Relaxed structures: C2/c Li3TaO4(001) on Fd-3m ZnGa2O4(100)

1 cell of Li3TaO4(001) on 1 of ZnGa2O4(100), with [1-10] along [011]; the film is strained by −1.3% and −1.6% in the plane and +1.6% along its normal. The learned potential PET-MAD placed the film on the substrate, for up to three pairs of terminations. DFT then relaxed up to 6 Å on each side of the interface, with the rest of the substrate held and the rest of the film rigid, and the same atoms of each slab alone.

The interface (18 Ga, 30 Li, 76 O, 10 Ta and 9 Zn atoms), relaxed in r2SCAN+rVV10:
143
Lattice="5.8848 0 0 0 5.8848 0 0 0 53.76" pbc="T T F"
O 1.43 2.676 6.672
O 4.224 3.878 6.691
Ga 5.842 3.439 7.035
Zn 2.922 2.997 7.728
O 5.827 1.24 8.829
O 0.058 4.543 8.781
Ga 1.42 0.058 9.032
O 2.95 1.308 8.954
O 2.896 4.616 9.036
Ga 4.431 5.833 8.978
Zn 0.006 2.873 9.959
O 4.273 5.873 10.937
O 1.605 0.027 10.966
Ga 2.963 1.48 10.99
Ga 2.927 4.418 11.009
O 1.61 2.937 11.088
O 4.279 2.945 11.084
Zn 5.872 0.001 12.073
O 2.942 1.605 12.985
O 2.942 4.279 12.985
Ga 1.471 2.942 13.08
Ga 4.414 2.942 13.08
O 0 1.605 13.175
O 0 4.279 13.175
Zn 2.942 0 14.121
O 1.337 2.942 15.066
O 4.548 2.942 15.066
Ga 0 1.471 15.161
Ga 0 4.414 15.161
O 1.337 0 15.256
O 4.548 0 15.256
Zn 2.942 2.942 16.201
O 0 1.337 17.146
O 0 4.548 17.146
Ga 1.471 0 17.241
Ga 4.414 0 17.241
O 2.942 1.337 17.336
O 2.942 4.548 17.336
Zn 0 2.942 18.282
O 1.605 0 19.227
O 4.279 0 19.227
Ga 2.942 1.471 19.322
Ga 2.942 4.414 19.322
O 1.605 2.942 19.417
O 4.279 2.942 19.417
Zn 0.001 0.002 20.335
O 2.937 1.6 21.326
O 2.934 4.287 21.326
O 0.028 1.61 21.445
Ga 1.484 2.939 21.404
Ga 4.412 2.947 21.383
O 0.035 4.271 21.43
Zn 2.941 0.006 22.536
O 4.581 2.954 23.34
Ga 5.811 1.431 23.383
O 1.245 2.939 23.43
Ga 5.842 4.449 23.367
O 4.645 5.868 23.426
O 1.287 5.878 23.793
Zn 2.931 2.917 24.523
O 3.265 1.431 25.523
Ga 2.186 0.046 25.576
O 3.164 4.386 25.649
O 1.604 5.729 27.306
Li 3.34 1.475 27.498
O 4.626 2.987 27.71
Ta 3.353 4.328 27.692
Li 0.103 1.265 27.787
O 4.523 5.779 27.817
O 1.761 2.961 27.865
Li 0.252 4.413 27.884
O 3.05 4.327 29.667
Li 4.585 0.119 29.822
O 0.29 1.435 29.778
Ta 1.696 2.683 29.81
Li 4.646 2.768 29.805
O 3.11 1.464 29.904
O 0.295 4.292 29.95
Li 1.718 5.809 29.982
O 1.628 2.975 31.801
Li 3.143 4.351 31.848
Li 3.361 1.424 31.925
Ta 0.023 4.354 31.92
O 4.674 5.765 31.873
Li 0.128 1.405 31.999
O 4.671 2.941 31.961
O 1.608 5.768 32.036
Li 1.785 2.882 33.922
O 0.309 4.412 33.897
O 3.101 1.363 33.96
Li 4.416 2.87 34.016
Ta 1.886 5.819 34.006
O 0.278 1.324 34.126
O 3.131 4.42 34.059
Li 4.647 5.834 34.112
O 1.611 0.011 35.985
O 4.676 2.817 36.046
Li 0.216 4.367 36
Ta 0.225 1.606 36.103
O 1.62 2.856 36.145
Li 3.16 4.131 36.094
O 4.696 0.013 36.213
Li 3.168 1.502 36.182
O 0.158 1.332 38.075
O 3.24 4.37 38.147
Li 1.687 5.725 38.103
Li 1.697 3.096 38.195
O 0.181 4.414 38.241
Ta 4.631 5.624 38.185
O 3.242 1.332 38.304
Li 4.642 2.864 38.292
O 4.576 0.021 40.163
Li 0.205 1.393 40.179
O 1.721 2.805 40.225
Ta 2.966 1.407 40.282
Li 0.443 4.355 40.273
O 1.755 5.861 40.331
O 4.546 2.818 40.393
Li 3.077 4.346 40.368
O 3.247 1.457 42.25
O 0.197 4.287 42.321
Li 4.738 5.82 42.261
O 0.173 1.455 42.415
Li 1.715 2.896 42.42
Ta 4.834 2.88 42.365
Li 1.512 5.803 42.376
O 3.241 4.25 42.491
Li 3.159 1.407 44.262
O 4.571 2.94 44.329
Li 0.254 4.454 44.416
O 1.766 5.739 44.398
Li 0.199 1.165 44.477
Ta 3.216 4.541 44.518
O 4.59 5.801 44.532
O 1.761 2.888 44.592
O 3.15 4.279 46.426
O 0.281 1.33 46.53
Ta 1.605 2.651 46.496
Li 4.52 0.293 46.646
Li 1.562 5.653 46.843
Li 4.63 2.96 46.869
O 3.073 1.593 47.053
O 0.491 4.044 47.091

The strained slab of C2/c Li3TaO4(001) alone (30 Li, 40 O and 10 Ta atoms), relaxed in r2SCAN+rVV10:
80
Lattice="5.8848 0 0 0 5.8848 0 0 0 33.6" pbc="T T F"
O 1.965 5.591 6.819
O 4.353 2.974 6.927
Li 3.018 1.437 7.035
Li 0.36 4.538 7.133
Li 5.71 1.564 7.292
O 4.666 5.768 7.434
O 1.653 2.965 7.532
Ta 3.324 4.469 7.457
O 0.187 1.467 9.43
Ta 1.598 2.682 9.436
O 3.099 4.3 9.363
Li 4.641 0.139 9.479
O 3.026 1.454 9.555
Li 4.532 2.747 9.611
O 0.287 4.317 9.642
Li 1.684 5.81 9.681
O 1.587 2.972 11.466
Li 3.114 4.331 11.545
Li 3.288 1.413 11.588
O 4.634 2.944 11.638
Ta 0.001 4.352 11.604
O 4.653 5.769 11.553
Li 0.091 1.414 11.711
O 1.585 5.775 11.718
O 3.077 1.365 13.641
Li 1.761 2.884 13.604
O 0.285 4.413 13.579
Li 4.392 2.872 13.698
O 3.107 4.422 13.741
Ta 1.863 5.821 13.688
O 0.254 1.326 13.807
Li 4.623 5.836 13.794
O 1.587 0.013 15.667
O 4.652 2.819 15.728
Li 0.192 4.368 15.682
Ta 0.202 1.608 15.785
O 1.596 2.857 15.826
Li 3.136 4.133 15.775
O 4.672 0.015 15.895
Li 3.144 1.503 15.863
O 0.134 1.333 17.757
O 3.216 4.372 17.828
Li 1.663 5.727 17.784
Li 1.673 3.098 17.877
O 0.157 4.416 17.923
Ta 4.607 5.625 17.867
O 3.218 1.334 17.986
Li 4.618 2.865 17.973
O 4.552 0.023 19.845
Li 0.181 1.395 19.861
O 1.698 2.807 19.907
Ta 2.942 1.409 19.964
Li 3.053 4.348 20.049
Li 0.419 4.357 19.954
O 1.731 5.863 20.013
O 4.522 2.82 20.075
O 3.223 1.459 21.931
Li 4.714 5.822 21.943
Ta 4.81 2.882 22.047
O 0.173 4.289 22.003
O 0.149 1.457 22.096
Li 1.691 2.897 22.102
Li 1.489 5.805 22.058
O 3.217 4.252 22.173
Li 3.135 1.408 23.944
O 4.547 2.941 24.01
Li 0.23 4.456 24.098
O 1.742 5.741 24.08
Li 0.175 1.167 24.159
Ta 3.192 4.543 24.2
O 4.566 5.803 24.214
O 1.737 2.89 24.273
O 3.126 4.281 26.108
O 0.258 1.332 26.212
Ta 1.581 2.653 26.178
Li 4.496 0.295 26.327
Li 1.538 5.654 26.525
Li 4.606 2.961 26.55
O 3.049 1.595 26.735
O 0.467 4.045 26.772

The interface (18 Ga, 30 Li, 76 O, 10 Ta and 9 Zn atoms), relaxed in r2SCAN+rVV10:
143
Lattice="5.8848 0 0 0 5.8848 0 0 0 53.76" pbc="T T F"
O 1.43 2.676 6.685
O 4.224 3.878 6.705
Ga 5.842 3.439 7.048
Zn 2.922 2.997 7.741
O 5.827 1.24 8.843
O 0.058 4.543 8.794
Ga 1.42 0.058 9.046
O 2.95 1.308 8.967
O 2.896 4.616 9.049
Ga 4.431 5.833 8.991
Zn 0.006 2.873 9.972
O 1.605 0.027 10.979
Ga 2.963 1.48 11.004
Ga 2.927 4.418 11.022
O 4.273 5.873 10.951
O 1.61 2.937 11.101
O 4.279 2.945 11.098
Zn 5.872 0.001 12.087
O 2.942 1.605 12.999
O 2.942 4.279 12.999
Ga 1.471 2.942 13.094
Ga 4.414 2.942 13.094
O 0 1.605 13.189
O 0 4.279 13.189
Zn 2.942 0 14.134
O 1.337 2.942 15.079
O 4.548 2.942 15.079
Ga 0 1.471 15.174
Ga 0 4.414 15.174
O 1.337 0 15.269
O 4.548 0 15.269
Zn 2.942 2.942 16.215
O 0 1.337 17.16
O 0 4.548 17.16
Ga 1.471 0 17.255
Ga 4.414 0 17.255
O 2.942 1.337 17.35
O 2.942 4.548 17.35
Zn 0 2.942 18.295
O 1.605 0 19.241
O 4.279 0 19.241
Ga 2.942 1.471 19.335
Ga 2.942 4.414 19.335
O 1.605 2.942 19.43
O 4.279 2.942 19.43
Zn 0 0.002 20.349
O 2.936 1.6 21.34
O 2.934 4.287 21.34
Ga 1.484 2.939 21.416
Ga 4.412 2.947 21.395
O 0.035 4.271 21.444
O 0.029 1.611 21.457
Zn 2.938 0.006 22.551
Ga 5.809 1.431 23.397
O 1.244 2.94 23.444
O 4.583 2.956 23.351
Ga 5.842 4.451 23.38
O 4.644 5.867 23.433
O 1.286 5.88 23.816
Zn 2.929 2.914 24.527
O 3.28 1.433 25.527
Ga 2.197 0.051 25.596
O 3.176 4.39 25.642
O 1.648 5.736 27.339
Li 3.374 1.461 27.509
O 4.678 2.972 27.683
Ta 3.408 4.31 27.673
Li 0.12 1.285 27.779
O 1.804 2.964 27.848
O 4.572 5.767 27.795
Li 0.294 4.402 27.869
O 3.099 4.321 29.648
Li 4.624 0.125 29.799
O 0.33 1.44 29.758
Ta 1.736 2.687 29.794
Li 1.763 5.818 29.824
O 3.15 1.462 29.873
Li 4.689 2.786 29.872
O 0.318 4.275 29.926
O 1.676 2.979 31.78
Li 3.196 4.441 31.833
Li 3.219 1.219 31.904
Ta 0.258 4.55 31.896
O 1.675 5.784 31.943
O 4.728 5.78 31.851
Li 0.256 1.431 31.975
O 4.753 2.951 32.013
O 3.266 1.457 33.935
Li 1.717 2.881 33.89
O 0.188 4.276 33.875
Ta 4.477 2.891 33.992
O 3.228 4.285 34.034
Li 1.953 5.825 33.983
O 0.185 1.476 34.103
Li 4.582 5.833 34.071
O 1.713 0.021 36.036
O 4.752 2.824 35.964
Li 0.358 4.352 35.992
Ta 0.46 1.411 36.075
O 1.669 2.846 36.131
Li 2.987 4.363 36.085
O 4.752 0.023 36.194
Li 3.22 1.422 36.181
O 0.178 1.356 38.053
Li 4.69 2.871 38.068
O 3.279 4.387 38.115
Li 1.728 3.108 38.162
O 0.222 4.421 38.221
Ta 4.677 5.631 38.172
O 3.266 1.327 38.283
Li 1.737 5.742 38.257
O 4.617 0.034 40.147
Li 0.261 1.51 40.172
O 1.78 2.827 40.209
Ta 3.209 1.612 40.255
O 4.608 2.856 40.309
Li 0.274 4.141 40.266
O 1.819 0.003 40.375
Li 3.194 4.372 40.362
O 3.142 1.342 42.229
Li 4.655 5.823 42.248
O 0.297 4.411 42.299
Ta 1.539 5.823 42.347
O 0.305 1.357 42.397
Li 1.64 2.893 42.391
Li 4.862 2.895 42.365
O 3.107 4.424 42.475
Li 3.325 1.477 44.225
O 1.795 5.764 44.308
O 4.628 2.991 44.396
Li 0.266 4.342 44.396
Li 0.041 1.384 44.466
Ta 3.398 4.419 44.504
O 4.62 5.829 44.512
O 1.793 2.915 44.578
O 3.122 4.366 46.408
O 0.321 1.335 46.508
Ta 1.624 2.674 46.483
Li 4.513 0.326 46.631
Li 1.555 5.648 46.801
Li 4.646 2.997 46.878
O 3.117 1.668 47.057
O 0.489 4.046 47.086

The strained slab of C2/c Li3TaO4(001) alone (30 Li, 40 O and 10 Ta atoms), relaxed in r2SCAN+rVV10:
80
Lattice="5.8848 0 0 0 5.8848 0 0 0 33.6" pbc="T T F"
O 2.01 5.606 6.839
O 4.396 2.983 6.857
Li 3.064 1.448 7.01
Li 0.409 4.536 7.088
Li 5.743 1.58 7.271
Ta 3.384 4.468 7.43
O 4.722 5.77 7.402
O 1.705 2.974 7.503
O 3.154 4.304 9.335
Li 4.673 0.161 9.448
O 0.239 1.472 9.399
Ta 1.647 2.692 9.406
O 3.077 1.465 9.52
Li 1.723 5.826 9.512
O 0.304 4.297 9.605
Li 4.591 2.775 9.696
O 1.642 2.985 11.434
Li 3.174 4.446 11.518
O 4.712 5.788 11.522
Li 3.172 1.232 11.56
Ta 0.247 4.555 11.569
O 1.655 5.799 11.613
Li 0.244 1.44 11.674
O 4.722 2.957 11.687
O 0.164 4.281 13.548
O 3.242 1.462 13.608
Li 1.693 2.887 13.563
Ta 4.453 2.896 13.665
O 3.204 4.291 13.707
Li 1.929 5.83 13.656
Li 4.558 5.838 13.744
O 0.161 1.482 13.776
O 4.728 2.829 15.637
O 1.689 0.026 15.709
Ta 0.436 1.417 15.748
Li 0.335 4.357 15.665
O 1.645 2.852 15.804
Li 2.963 4.368 15.758
O 4.728 0.028 15.867
Li 3.196 1.427 15.854
O 0.154 1.361 17.726
Li 4.666 2.876 17.741
Li 1.704 3.113 17.835
O 3.255 4.392 17.788
Ta 4.653 5.637 17.845
O 0.198 4.426 17.894
Li 1.713 5.748 17.93
O 3.242 1.332 17.956
O 4.593 0.039 19.82
Li 0.237 1.515 19.845
Ta 3.185 1.617 19.928
O 1.756 2.832 19.882
Li 0.25 4.146 19.939
O 1.796 0.008 20.048
O 4.584 2.861 19.982
Li 3.17 4.377 20.035
O 3.118 1.347 21.902
Li 4.631 5.828 21.921
Li 4.839 2.901 22.038
O 0.273 4.416 21.972
Ta 1.515 5.828 22.02
O 0.281 1.362 22.07
Li 1.617 2.898 22.064
O 3.083 4.429 22.148
Li 3.301 1.482 23.898
O 1.771 5.769 23.981
Li 0.017 1.389 24.139
O 4.605 2.996 24.069
Li 0.242 4.347 24.069
Ta 3.374 4.425 24.177
O 4.596 5.834 24.185
O 1.769 2.92 24.251
O 3.098 4.372 26.081
O 0.297 1.34 26.181
Ta 1.6 2.679 26.157
Li 4.489 0.331 26.304
Li 1.531 5.653 26.474
Li 4.622 3.002 26.551
O 3.093 1.673 26.73
O 0.466 4.051 26.759

The interface (18 Ga, 30 Li, 76 O, 10 Ta and 9 Zn atoms), relaxed in r2SCAN+rVV10:
143
Lattice="5.8848 0 0 0 5.8848 0 0 0 53.76" pbc="T T F"
O 1.332 3.342 6.581
O 4.409 5.254 6.969
Ga 5.814 4.226 7.053
Zn 2.412 2.984 8.048
Ga 4.343 5.882 8.77
O 5.83 1.241 8.898
O 2.846 1.336 8.987
O 0.041 4.487 8.985
O 2.821 4.586 9.124
Ga 1.335 0.024 9.214
Zn 5.871 2.815 10.051
O 4.246 0.009 10.93
O 1.597 0.03 11.093
Ga 2.969 1.47 11.082
Ga 2.954 4.426 11.083
O 1.618 2.926 11.167
O 4.271 2.94 11.166
Zn 5.804 0 12.127
O 2.942 1.605 13.062
O 2.942 4.279 13.062
Ga 1.471 2.942 13.156
Ga 4.414 2.942 13.156
O 0 1.605 13.251
O 0 4.279 13.251
Zn 2.942 0 14.197
O 1.337 2.942 15.142
O 4.548 2.942 15.142
Ga 0 1.471 15.237
Ga 0 4.414 15.237
O 1.337 0 15.332
O 4.548 0 15.332
Zn 2.942 2.942 16.277
O 0 1.337 17.223
O 0 4.548 17.223
Ga 1.471 0 17.318
Ga 4.414 0 17.318
O 2.942 1.337 17.413
O 2.942 4.548 17.413
Zn 0 2.942 18.358
O 1.605 0 19.303
O 4.279 0 19.303
Ga 2.942 1.471 19.398
Ga 2.942 4.414 19.398
O 1.605 2.942 19.493
O 4.279 2.942 19.493
Zn 5.882 5.814 20.428
O 2.95 1.61 21.393
O 2.944 4.277 21.391
O 5.881 1.599 21.459
Ga 1.464 2.959 21.467
Ga 4.423 2.963 21.465
O 0.003 4.256 21.618
Zn 2.993 5.86 22.549
Ga 5.878 1.331 23.339
O 1.304 2.833 23.426
O 4.567 2.849 23.496
O 4.622 5.858 23.602
O 1.374 0.037 23.718
Ga 5.85 4.37 23.754
Zn 2.928 2.381 24.353
O 0.369 4.368 25.57
O 2.722 1.25 25.799
Ga 1.52 5.723 25.782
Li 5.814 4.112 27.494
O 1.655 5.742 27.644
O 4.404 2.732 27.691
Ta 3.213 1.316 27.818
O 4.454 5.801 27.885
O 1.569 2.655 28.002
Li 3.157 4.292 27.986
Li 0.11 1.188 28.068
O 2.958 1.35 29.779
Ta 1.514 2.964 29.925
O 0.118 4.191 29.924
Li 4.505 5.513 29.919
Li 1.564 5.711 29.862
Li 4.479 2.858 30.047
O 2.954 4.189 29.973
O 0.135 1.357 30.054
Li 3.022 1.194 31.941
O 1.498 2.65 31.911
Ta 0.089 1.08 32.034
Li 3.037 4.428 32.024
O 4.554 5.74 31.98
O 4.576 2.682 32.143
Li 0.071 4.205 32.107
O 1.501 5.733 32.076
O 0.011 1.358 34.004
Li 1.54 2.753 34.019
Ta 4.3 2.744 34.121
O 3.089 4.178 34.065
Li 1.776 5.694 34.112
O 3.051 1.349 34.163
O 0.008 4.158 34.232
Li 4.405 5.686 34.2
Li 0.181 1.282 36.121
O 4.575 2.811 36.093
Li 2.81 1.272 36.214
Ta 0.283 4.223 36.204
O 1.536 5.614 36.165
O 1.492 2.788 36.26
Li 3.043 4.212 36.31
O 4.574 5.612 36.322
O 3.102 1.248 38.244
Li 4.513 2.764 38.197
O 0.001 4.278 38.182
Ta 4.5 0.003 38.301
O 0.045 1.214 38.35
Li 1.551 2.526 38.291
O 3.088 4.308 38.412
Li 1.56 5.777 38.386
O 1.603 2.808 40.338
Li 0.084 4.125 40.301
O 4.439 5.6 40.276
Li 0.097 1.493 40.395
O 4.431 2.779 40.438
Ta 3.032 4.023 40.384
Li 3.017 1.263 40.491
O 1.642 5.632 40.504
O 0.119 1.224 42.428
O 2.965 4.293 42.358
Li 4.478 5.697 42.377
Li 1.463 2.742 42.52
Li 4.685 2.739 42.494
O 0.128 4.278 42.526
Ta 1.362 5.697 42.476
O 2.93 1.21 42.604
Li 3.148 4.157 44.354
O 1.618 5.756 44.437
Li 0.089 1.293 44.525
O 4.451 2.644 44.525
Ta 3.221 1.215 44.633
Li 5.749 4.251 44.595
O 4.442 5.691 44.641
O 1.616 2.72 44.707
O 2.945 1.268 46.537
Ta 1.447 2.961 46.612
O 0.144 4.3 46.637
Li 4.336 5.309 46.76
Li 1.378 5.872 46.93
Li 4.469 2.638 47.007
O 0.312 1.589 47.215
O 2.94 3.967 47.186
